Relaxed structures from a DFT study of Sr on Si's site in SiC (P63mc); 4H polytype, quasi-cubic (k) Si site

They can include metastable forms, forms that only their symmetry keeps from distorting, and reference structures, such as a clean host or a free molecule. Many lattices were held, and may come from another functional.

A supercell with the defect (36 C, 35 Si and 1 Sr atoms, charge -2), relaxed in r2SCAN:
72
Lattice="9.228 0 0 4.614 7.9917 0 0 0 10.0714" pbc="T T T"
Sr 0 0 0.043
C 4.614 2.664 1.893
C 7.7 2.65 1.885
C 10.756 2.65 1.886
C 6.145 5.343 1.886
C 9.228 5.328 1.867
C 12.311 5.343 1.885
C 7.674 7.99 1.885
C 10.783 7.99 1.886
C 0 0 2.37
Si 3.072 1.773 2.516
Si 6.157 1.773 2.516
Si 4.614 4.445 2.516
Si 7.686 4.438 2.494
Si 10.77 4.438 2.494
Si 9.228 7.108 2.494
Si 9.228 1.777 2.61
Si 6.153 7.103 2.61
Si 12.303 7.103 2.61
C 3.074 1.775 4.416
C 6.154 1.775 4.416
C 4.614 4.442 4.416
C 7.694 4.442 4.383
C 10.763 4.442 4.383
C 9.228 7.1 4.383
C 9.228 1.829 4.487
C 6.198 7.078 4.487
C 12.259 7.077 4.487
Si 0 0 5.02
Si 4.614 2.664 5.05
Si 7.689 2.687 5.048
Si 10.767 2.687 5.048
Si 6.172 5.316 5.048
Si 9.228 5.328 5.019
Si 12.284 5.315 5.048
Si 7.711 7.981 5.048
Si 10.746 7.981 5.048
C 0 0 6.944
C 4.614 2.664 6.945
C 7.682 2.692 6.902
C 10.774 2.692 6.902
C 6.172 5.307 6.902
C 9.228 5.328 6.909
C 12.284 5.307 6.902
C 7.719 7.985 6.902
C 10.738 7.985 6.902
Si 1.584 0.915 7.53
Si 7.644 0.915 7.53
Si 9.228 3.547 7.541
Si 4.614 6.163 7.53
Si 7.686 6.218 7.541
Si 10.77 6.218 7.541
Si 4.614 0.884 7.586
Si 3.072 3.554 7.586
Si 6.156 3.554 7.586
C 1.85 1.068 9.282
C 7.379 1.068 9.282
C 4.614 5.856 9.282
C 9.228 3.547 9.436
C 7.686 6.218 9.436
C 10.77 6.218 9.436
C 4.615 0.873 9.477
C 3.062 3.559 9.477
C 6.165 3.56 9.477
Si 3.09 0.026 10.042
Si 6.139 0.026 10.042
Si 1.567 2.663 10.042
Si 7.661 2.663 10.042
Si 3.091 5.303 10.042
Si 6.137 5.303 10.042
Si 9.228 5.328 10.049
Si 4.614 2.664 10.069

A supercell with the defect (128 C, 127 Si and 1 Sr atoms, charge -2), relaxed in r2SCAN:
256
Lattice="12.304 0 0 6.152 10.6556 0 0 0 20.1428" pbc="T T T"
Sr 0.009 0.008 0.034
Si 9.232 5.33 0.005
Si 15.377 5.33 0.005
Si 12.304 10.651 0.005
C 3.068 0 1.886
C 1.534 2.656 1.886
C 4.613 2.663 1.889
C 7.693 2.663 1.889
C 10.77 2.656 1.887
C 6.152 5.331 1.889
C 9.233 5.33 1.896
C 12.304 5.325 1.889
C 15.376 5.33 1.896
C 4.617 7.999 1.887
C 7.686 7.999 1.887
C 10.764 7.993 1.889
C 13.843 7.992 1.889
C 12.304 10.651 1.897
C 15.388 10.654 1.886
C 0 -0.001 2.388
Si 3.07 1.773 2.517
Si 6.154 1.776 2.513
Si 9.237 1.771 2.517
Si 4.615 4.441 2.513
Si 7.692 4.441 2.513
Si 10.767 4.432 2.516
Si 13.843 4.433 2.516
Si 6.152 7.114 2.517
Si 9.222 7.108 2.516
Si 12.305 7.104 2.512
Si 15.387 7.108 2.516
Si 10.761 9.772 2.516
Si 13.849 9.772 2.516
Si 12.305 1.788 2.603
Si 7.7 9.763 2.603
Si 16.909 9.763 2.601
C 3.075 1.776 4.425
C 6.155 1.779 4.414
C 9.235 1.775 4.425
C 4.617 4.442 4.414
C 7.692 4.441 4.414
C 10.765 4.446 4.418
C 13.848 4.446 4.418
C 6.154 7.111 4.425
C 9.232 7.101 4.418
C 12.306 7.105 4.413
C 15.38 7.101 4.418
C 10.774 9.77 4.418
C 13.839 9.77 4.418
C 12.307 1.842 4.49
C 7.748 9.738 4.49
C 16.866 9.738 4.489
Si 0.001 0.001 4.957
Si 6.154 0.001 5.033
Si 4.614 2.664 5.034
Si 7.694 2.664 5.034
Si 3.077 5.329 5.033
Si 6.153 5.332 5.034
Si 9.229 5.329 5.033
Si 12.305 5.328 5.032
Si 10.767 7.993 5.032
Si 13.843 7.993 5.032
Si 10.764 2.679 5.063
Si 13.847 2.68 5.064
Si 7.702 7.983 5.063
Si 16.908 7.983 5.063
Si 9.244 10.652 5.064
Si 15.367 10.652 5.063
C 0.001 0 6.907
C 3.086 0.006 6.947
C 6.153 0.003 6.928
C 9.22 0.006 6.947
C 1.548 2.67 6.947
C 4.617 2.666 6.928
C 7.689 2.665 6.928
C 10.758 2.67 6.946
C 3.079 5.327 6.928
C 6.153 5.326 6.928
C 9.227 5.327 6.928
C 12.305 5.328 6.925
C 4.615 7.982 6.947
C 7.691 7.982 6.946
C 10.767 7.992 6.925
C 13.843 7.992 6.925
Si 1.531 0.884 7.551
Si 4.616 0.891 7.563
Si 7.687 0.891 7.563
Si 10.772 0.884 7.552
Si 3.08 3.552 7.563
Si 6.152 3.552 7.555
Si 9.224 3.552 7.563
Si 12.304 3.551 7.559
Si 4.616 6.212 7.563
Si 7.688 6.212 7.563
Si 10.765 6.215 7.552
Si 13.843 6.215 7.552
Si 6.152 8.887 7.552
Si 9.228 8.88 7.559
Si 12.304 8.881 7.552
Si 15.38 8.88 7.559
C 1.536 0.886 9.449
C 10.766 0.886 9.449
C 6.151 3.551 9.45
C 10.763 6.214 9.445
C 13.842 6.214 9.446
C 6.151 8.879 9.449
C 12.303 8.88 9.446
C 4.615 0.889 9.455
C 7.687 0.889 9.455
C 3.078 3.551 9.455
C 9.223 3.551 9.455
C 12.303 3.551 9.451
C 4.614 6.211 9.455
C 7.687 6.211 9.455
C 9.227 8.878 9.451
C 15.378 8.878 9.451
Si 0 -0.001 10.072
Si 3.075 0.001 10.072
Si 6.152 0.001 10.074
Si 9.229 0 10.072
Si 1.538 2.662 10.072
Si 4.616 2.665 10.077
Si 7.688 2.665 10.077
Si 10.765 2.662 10.072
Si 3.077 5.326 10.074
Si 6.152 5.325 10.077
Si 9.226 5.326 10.074
Si 12.304 5.328 10.068
Si 4.615 7.992 10.072
Si 7.688 7.992 10.072
Si 10.766 7.991 10.068
Si 13.841 7.991 10.069
C 12.304 5.33 11.95
C 10.768 7.991 11.95
C 13.841 7.991 11.95
C 0.001 0 11.954
C 3.077 0 11.956
C 6.153 0.001 11.955
C 9.229 0 11.956
C 1.538 2.664 11.956
C 4.616 2.665 11.96
C 7.689 2.665 11.96
C 10.767 2.664 11.956
C 3.078 5.328 11.955
C 6.153 5.326 11.96
C 9.227 5.327 11.955
C 4.614 7.992 11.956
C 7.691 7.992 11.956
Si 3.079 1.778 12.59
Si 6.153 1.777 12.595
Si 9.228 1.777 12.59
Si 12.305 1.773 12.592
Si 4.615 4.441 12.595
Si 7.692 4.441 12.596
Si 10.768 4.443 12.585
Si 13.843 4.444 12.585
Si 6.153 7.104 12.59
Si 9.232 7.104 12.585
Si 12.305 7.105 12.587
Si 15.379 7.104 12.585
Si 7.688 9.77 12.592
Si 10.77 9.766 12.585
Si 13.841 9.766 12.585
Si 16.923 9.771 12.593
C 3.08 1.779 14.474
C 6.155 1.778 14.485
C 9.23 1.779 14.475
C 12.307 1.776 14.478
C 4.617 4.442 14.485
C 7.693 4.442 14.485
C 10.769 4.449 14.466
C 13.844 4.45 14.466
C 6.155 7.105 14.475
C 9.237 7.103 14.466
C 12.306 7.106 14.474
C 15.376 7.103 14.466
C 7.691 9.771 14.478
C 10.775 9.765 14.466
C 13.839 9.765 14.466
C 16.924 9.772 14.478
Si 0.003 0.002 15.143
Si 4.613 2.664 15.116
Si 7.695 2.664 15.116
Si 10.77 2.674 15.094
Si 13.842 2.675 15.093
Si 6.154 5.332 15.116
Si 9.233 5.331 15.108
Si 12.306 5.331 15.104
Si 15.379 5.331 15.108
Si 7.701 7.99 15.095
Si 10.769 7.992 15.104
Si 13.842 7.992 15.104
Si 16.91 7.99 15.095
Si 15.375 10.65 15.094
Si 9.238 10.65 15.093
Si 12.306 10.653 15.108
C 0.002 0.002 17.035
C 4.613 2.663 17
C 7.693 2.663 17
C 10.767 2.689 16.953
C 13.843 2.69 16.951
C 6.153 5.331 17
C 9.23 5.329 16.987
C 12.305 5.332 16.987
C 15.38 5.33 16.987
C 7.712 7.981 16.954
C 10.77 7.99 16.987
C 13.839 7.99 16.987
C 16.896 7.981 16.953
C 9.251 10.643 16.951
C 15.36 10.642 16.953
C 12.305 10.654 16.987
Si 1.598 0.922 17.603
Si 4.614 0.881 17.632
Si 7.692 0.881 17.633
Si 10.708 0.92 17.606
Si 12.305 3.547 17.61
Si 3.07 3.555 17.632
Si 6.152 3.552 17.633
Si 9.235 3.554 17.632
Si 4.609 6.221 17.633
Si 7.695 6.221 17.632
Si 10.766 6.215 17.624
Si 13.842 6.215 17.624
Si 6.151 8.814 17.607
Si 9.224 8.882 17.61
Si 12.304 8.88 17.624
Si 15.383 8.881 17.611
C 1.886 1.088 19.355
C 10.421 1.083 19.358
C 6.149 8.484 19.359
C 4.671 0.881 19.524
C 7.634 0.88 19.524
C 12.304 3.544 19.506
C 3.098 3.604 19.524
C 6.152 3.552 19.522
C 9.206 3.602 19.524
C 4.58 6.171 19.524
C 7.723 6.172 19.524
C 10.768 6.216 19.519
C 13.837 6.215 19.519
C 9.222 8.882 19.506
C 12.302 8.874 19.519
C 15.379 8.879 19.507
Si 3.122 0.03 20.111
Si 9.185 0.028 20.111
Si 1.588 2.688 20.111
Si 4.615 2.664 20.135
Si 7.691 2.663 20.134
Si 10.716 2.685 20.11
Si 6.152 5.329 20.134
Si 12.304 5.32 20.135
Si 4.617 7.94 20.111
Si 7.684 7.939 20.111
Si 10.76 7.995 20.135
Si 13.845 7.993 20.136

A supercell with the defect (36 C, 35 Si and 1 Sr atoms, charge -2), relaxed in HSE06 with r2SCAN's correction to the forces for the k-mesh:
72
Lattice="9.2062 0 0 4.6031 7.9728 0 0 0 10.0483" pbc="T T T"
Sr 0.001 0 0.046
C 1.526 2.645 1.882
C 7.684 2.645 1.882
C 4.605 2.658 1.89
C 3.078 5.332 1.882
C 6.133 5.332 1.882
C 9.208 5.316 1.864
C 7.657 7.971 1.882
C 10.76 7.971 1.882
C 0.002 0.001 2.368
Si 3.069 1.772 2.511
Si 6.147 1.772 2.511
Si 4.608 4.438 2.512
Si 7.673 4.43 2.489
Si 10.749 4.43 2.489
Si 9.211 7.094 2.489
Si 9.211 1.778 2.607
Si 6.145 7.088 2.607
Si 12.277 7.088 2.607
C 3.076 1.778 4.407
C 6.148 1.778 4.407
C 4.612 4.438 4.407
C 7.684 4.439 4.373
C 10.746 4.438 4.373
C 9.215 7.09 4.373
C 9.215 1.832 4.479
C 6.192 7.068 4.478
C 12.237 7.067 4.479
Si 0.005 0.005 5.005
Si 4.608 2.662 5.04
Si 7.675 2.686 5.037
Si 10.748 2.686 5.037
Si 6.162 5.306 5.037
Si 9.212 5.32 5.008
Si 12.261 5.306 5.037
Si 7.699 7.967 5.037
Si 10.725 7.967 5.037
C 0.003 0.001 6.924
C 4.606 2.659 6.931
C 7.666 2.688 6.887
C 10.752 2.687 6.887
C 6.161 5.295 6.887
C 9.21 5.317 6.895
C 12.258 5.295 6.887
C 7.704 7.967 6.887
C 10.715 7.967 6.887
Si 1.58 0.911 7.51
Si 7.628 0.911 7.51
Si 9.207 3.538 7.525
Si 4.604 6.149 7.51
Si 7.668 6.203 7.525
Si 10.745 6.202 7.526
Si 4.604 0.882 7.572
Si 3.066 3.544 7.572
Si 6.141 3.544 7.572
C 1.842 1.061 9.26
C 7.359 1.061 9.26
C 4.599 5.84 9.26
C 9.202 3.535 9.416
C 7.664 6.2 9.416
C 10.741 6.199 9.416
C 4.6 0.867 9.457
C 3.052 3.547 9.458
C 6.147 3.548 9.457
Si 3.082 0.024 10.02
Si 6.123 0.024 10.02
Si 1.562 2.656 10.02
Si 4.602 2.657 10.047
Si 7.643 2.656 10.02
Si 3.082 5.29 10.02
Si 6.122 5.29 10.02
Si 9.205 5.314 10.026

A supercell with the defect (36 C, 35 Si and 1 Sr atoms, charge -2), relaxed in PBEsol with r2SCAN's correction to the forces for the k-mesh:
72
Lattice="9.2371 0 0 4.6185 7.9995 0 0 0 10.0796" pbc="T T T"
Sr 0.004 0.002 0.046
Si 4.617 2.665 0.001
C 1.532 2.653 1.888
C 4.621 2.667 1.897
C 7.71 2.654 1.888
C 3.088 5.349 1.887
C 6.154 5.349 1.888
C 9.239 5.333 1.869
C 7.684 7.998 1.888
C 10.796 7.998 1.888
C 0.003 0 2.375
Si 3.08 1.778 2.52
Si 6.168 1.778 2.52
Si 7.699 4.445 2.497
Si 10.785 4.445 2.497
Si 4.623 4.452 2.52
Si 9.243 7.118 2.497
Si 9.242 1.787 2.612
Si 6.169 7.11 2.612
Si 12.316 7.11 2.611
C 3.086 1.784 4.421
C 6.168 1.785 4.421
C 4.627 4.454 4.421
C 7.71 4.454 4.386
C 10.781 4.454 4.386
C 9.246 7.114 4.386
C 9.245 1.84 4.491
C 6.214 7.092 4.491
C 12.278 7.091 4.491
Si 0.006 0.005 5.012
Si 9.243 5.338 5.024
Si 4.624 2.672 5.057
Si 7.701 2.696 5.053
Si 10.784 2.696 5.052
Si 6.183 5.324 5.053
Si 12.301 5.324 5.053
Si 7.726 7.994 5.052
Si 10.76 7.995 5.053
C 0.004 0.002 6.94
C 7.691 2.696 6.91
C 10.788 2.696 6.909
C 6.181 5.312 6.91
C 9.24 5.334 6.917
C 12.299 5.312 6.91
C 7.73 7.994 6.909
C 10.751 7.994 6.91
C 4.621 2.667 6.954
Si 1.583 0.913 7.528
Si 7.656 0.911 7.529
Si 9.237 3.549 7.549
Si 4.618 6.173 7.529
Si 7.694 6.223 7.549
Si 10.781 6.223 7.549
Si 4.619 0.885 7.598
Si 3.077 3.556 7.598
Si 6.16 3.556 7.597
C 1.847 1.064 9.287
C 7.387 1.061 9.29
C 4.613 5.864 9.29
C 9.233 3.547 9.446
C 7.69 6.22 9.446
C 10.775 6.219 9.445
C 4.616 0.869 9.49
C 3.062 3.56 9.489
C 6.167 3.559 9.488
Si 3.091 0.02 10.055
Si 6.146 0.02 10.055
Si 1.563 2.666 10.054
Si 7.672 2.665 10.055
Si 3.09 5.312 10.055
Si 6.144 5.311 10.054
Si 9.235 5.332 10.058
